Relaxed surfaces of Hf7Ge6Fe6H8 (I4/mmm)

Miller indices refer to the conventional cell with roughly a = 3.7 Å, c = 45.8 Å. A slab's termination, or an adsorbate's site, needn't be the most stable one. Unless it was free, the lattice is the bulk crystal's, which may come from another functional.

A (001) slab (6 Fe, 6 Ge, 8 H and 7 Hf atoms, net moment 4.6 μB), relaxed in r2SCAN with the first 16 atoms held:
27
Lattice="3.6848 0 0 0 3.6848 0 0 0 37.7613" pbc="T T F"
Ge 1.842 1.842 12.727
Hf 0 0 13.677
H 1.842 0 14.709
H 0 1.842 14.709
Hf 1.842 1.842 15.743
Ge 0 0 16.695
Fe 1.842 0 18.32
Fe 0 1.842 18.32
Ge 1.842 1.842 19.958
Hf 0 0 20.877
H 1.842 0 21.997
H 0 1.842 21.997
Hf 1.842 1.842 23.002
H 1.842 0 24.008
H 0 1.842 24.008
Hf 0 0 25.128
H 1.842 0 7.474
H 0 1.842 7.474
Hf 1.842 1.842 8.376
Ge 0 0 9.47
Fe 1.842 0 11.112
Fe 0 1.842 11.112
Ge 1.842 1.842 26.079
Fe 1.842 0 27.702
Fe 0 1.842 27.702
Ge 0 0 29.604
Hf 1.842 1.842 29.815

A (001) slab (6 Fe, 6 Ge, 8 H and 7 Hf atoms, net moment 6.5 μB), relaxed in r2SCAN with the first 16 atoms held:
27
Lattice="3.6848 0 0 0 3.6848 0 0 0 37.7633" pbc="T T F"
Hf 1.842 1.842 12.644
H 1.842 0 13.677
H 0 1.842 13.677
Hf 0 0 14.711
Ge 1.842 1.842 15.663
Fe 1.842 0 17.287
Fe 0 1.842 17.287
Ge 0 0 18.926
Hf 1.842 1.842 19.844
H 1.842 0 20.964
H 0 1.842 20.964
Hf 0 0 21.97
H 1.842 0 22.975
H 0 1.842 22.975
Hf 1.842 1.842 24.096
Ge 0 0 25.014
Hf 0 0 7.927
Ge 1.842 1.842 8.143
Fe 1.842 0 10.045
Fe 0 1.842 10.045
Ge 0 0 11.658
Fe 1.842 0 26.646
Fe 0 1.842 26.646
Ge 1.842 1.842 28.292
Hf 0 0 29.38
H 1.842 0 30.281
H 0 1.842 30.281
